Relaxed structures: HfZrSeO5

In HfZrSeO5, a fraction x of the Hf atoms was replaced by Ti. Every composition used one cell of 16 atoms with 2 of these sites, and the atoms and the lattice relaxed.

HfTiZr2Se2O10 (Cm), relaxed in rev-vdW-DF2 (VASP):
{"group": "Cm", "cell": {"a": 8.122, "b": 6.456, "c": 8.645, "beta": 112.56}, "sites": [["Hf", "2a", 0.003, 0.5, 0.0222], ["O", "2a", 0.2122, 0.5, 0.9206], ["O", "2a", 0.2132, 0, 0.9202], ["O", "2a", 0.4636, 0.5, 0.5897], ["O", "2a", 0.4639, 0, 0.5922], ["O", "4b", 0.1519, 0.2317, 0.1615], ["O", "4b", 0.4298, 0.2548, 0.8454], ["O", "4b", 0.4698, 0.2677, 0.1633], ["Se", "2a", 0.2125, 0.5, 0.5188], ["Se", "2a", 0.2128, 0, 0.5205], ["Ti", "2a", 0.4992, 0.5, 0.0142], ["Zr", "4b", 0.1355, 0.2499, 0.7344]]}

TiZrSeO5 (Pm), spin-polarized, relaxed in r2SCAN+D3(BJ) (VASP):
{"group": "Pm", "cell": {"a": 4.045, "b": 3.148, "c": 7.98, "beta": 95.49}, "sites": [["O", "1a", 0.3341, 0, 0.41], ["O", "1a", 0.5038, 0, 0.0775], ["O", "1b", 0.0139, 0.5, 0.152], ["O", "1b", 0.1366, 0.5, 0.8415], ["O", "1b", 0.7783, 0.5, 0.8393], ["Se", "1a", 0.9145, 0, 0.4808], ["Ti", "1a", 0.9824, 0, 0.9833], ["Zr", "1b", 0.537, 0.5, 0.2617]]}

TiZrSeO5 (Pm), spin-polarized, relaxed in rev-vdW-DF2 (VASP):
{"group": "Pm", "cell": {"a": 4.065, "b": 3.145, "c": 8.062, "beta": 94.93}, "sites": [["O", "1a", 0.3339, 0, 0.4094], ["O", "1a", 0.5038, 0, 0.0773], ["O", "1b", 0.0136, 0.5, 0.1529], ["O", "1b", 0.1412, 0.5, 0.8416], ["O", "1b", 0.7824, 0.5, 0.8405], ["Se", "1a", 0.9064, 0, 0.4805], ["Ti", "1a", 0.985, 0, 0.9845], ["Zr", "1b", 0.5342, 0.5, 0.2594]]}
